Relaxed crystal structures

AgMo6Se8 (R-3), relaxed in r2SCAN+rVV10:
{"group": "R-3", "cell": {"a": 9.666, "c": 11.34}, "sites": [["Ag", "3a", 0, 0, 0], ["Mo", "18f", 0.0162, 0.1672, 0.4005], ["Se", "6c", 0, 0, 0.224], ["Se", "18f", 0.007, 0.376, 0.2514]]}

Pd5AgSe (P4/mmm), relaxed in r2SCAN+rVV10:
{"group": "P4/mmm", "cell": {"a": 3.985, "c": 7.035}, "sites": [["Pd", "1a", 0, 0, 0], ["Pd", "4i", 0, 0.5, 0.2824], ["Ag", "1c", 0.5, 0.5, 0], ["Se", "1b", 0, 0, 0.5]]}

NaAg5Se (P4/nmm), relaxed in r2SCAN+rVV10:
{"group": "P4/nmm", "origin": 2, "cell": {"a": 4.115, "c": 15.465}, "sites": [["Ag", "2a", 0.75, 0.25, 0], ["Ag", "2c", 0.25, 0.25, 0.1298], ["Ag", "2c", 0.25, 0.25, 0.8709], ["Ag", "4f", 0.75, 0.25, 0.2597], ["Se", "2c", 0.25, 0.25, 0.3832], ["Na", "2c", 0.25, 0.25, 0.5742]]}

MoIn5Se2 (P-3m1), relaxed in r2SCAN+rVV10:
{"group": "P-3m1", "cell": {"a": 3.295, "c": 40.709}, "sites": [["In", "2d", "1/3", "2/3", 0.0337], ["In", "2c", 0, 0, 0.1011], ["In", "2d", "2/3", "1/3", 0.168], ["In", "2d", "1/3", "2/3", 0.2335], ["In", "2c", 0, 0, 0.3003], ["Se", "2d", "1/3", "2/3", 0.3786], ["Mo", "2d", "2/3", "1/3", 0.4196], ["Se", "2d", "1/3", "2/3", 0.4604]]}

MoSn5Se2 (P-3m1), relaxed in r2SCAN+rVV10:
{"group": "P-3m1", "cell": {"a": 3.251, "c": 43.724}, "sites": [["Sn", "2c", 0, 0, 0.0345], ["Sn", "2c", 0, 0, 0.1044], ["Sn", "2c", 0, 0, 0.1727], ["Sn", "2c", 0, 0, 0.2417], ["Sn", "2c", 0, 0, 0.3101], ["Se", "2d", "1/3", "2/3", 0.386], ["Mo", "2d", "2/3", "1/3", 0.4244], ["Se", "2d", "1/3", "2/3", 0.4627]]}

Sn7Mo3Se6 (P-6m2), relaxed in r2SCAN+rVV10:
{"group": "P-6m2", "cell": {"a": 3.27, "c": 41.528}, "sites": [["Sn", "1a", 0, 0, 0], ["Sn", "2g", 0, 0, 0.0731], ["Sn", "2g", 0, 0, 0.1456], ["Sn", "2g", 0, 0, 0.2174], ["Se", "2g", 0, 0, 0.3013], ["Mo", "2h", "1/3", "2/3", 0.3416], ["Se", "2g", 0, 0, 0.3818], ["Se", "2h", "1/3", "2/3", 0.4598], ["Mo", "1b", 0, 0, 0.5]]}

MoHg5Se2 (P-3m1), relaxed in r2SCAN+rVV10:
{"group": "P-3m1", "cell": {"a": 3.249, "c": 42.165}, "sites": [["Hg", "2c", 0, 0, 0.0342], ["Hg", "2c", 0, 0, 0.1023], ["Hg", "2c", 0, 0, 0.1704], ["Hg", "2c", 0, 0, 0.2391], ["Hg", "2c", 0, 0, 0.31], ["Se", "2d", "1/3", "2/3", 0.3819], ["Mo", "2d", "2/3", "1/3", 0.4217], ["Se", "2d", "1/3", "2/3", 0.4615]]}

KAg5Se (P4/nmm), relaxed in r2SCAN+rVV10:
{"group": "P4/nmm", "origin": 2, "cell": {"a": 4.253, "c": 15.707}, "sites": [["Ag", "2a", 0.75, 0.25, 0], ["Ag", "2c", 0.25, 0.25, 0.1205], ["Ag", "2c", 0.25, 0.25, 0.8799], ["Ag", "4f", 0.75, 0.25, 0.2422], ["Se", "2c", 0.25, 0.25, 0.3584], ["K", "2c", 0.25, 0.25, 0.5777]]}

KAg5Se (P-3), relaxed in r2SCAN+rVV10:
{"group": "P-3", "cell": {"a": 5.104, "c": 14.047}, "sites": [["Ag", "1a", 0, 0, 0], ["Ag", "2d", "1/3", "2/3", 0.0007], ["Ag", "6g", 0.3409, 0.002, 0.1625], ["Se", "2c", 0, 0, 0.3207], ["Ag", "1b", 0, 0, 0.5], ["K", "2d", "1/3", "2/3", 0.383]]}

KAg5Se (Cmcm), relaxed in r2SCAN+rVV10:
{"group": "Cmcm", "cell": {"a": 4.183, "b": 31.559, "c": 4.291}, "sites": [["Ag", "4c", 0, 0.7501, 0.25], ["Ag", "4c", 0, 0.3104, 0.25], ["Ag", "4c", 0, 0.1898, 0.25], ["Ag", "4c", 0, 0.8712, 0.25], ["Ag", "4c", 0, 0.6285, 0.25], ["Se", "4c", 0, 0.4298, 0.25], ["K", "4c", 0, 0.0399, 0.25]]}
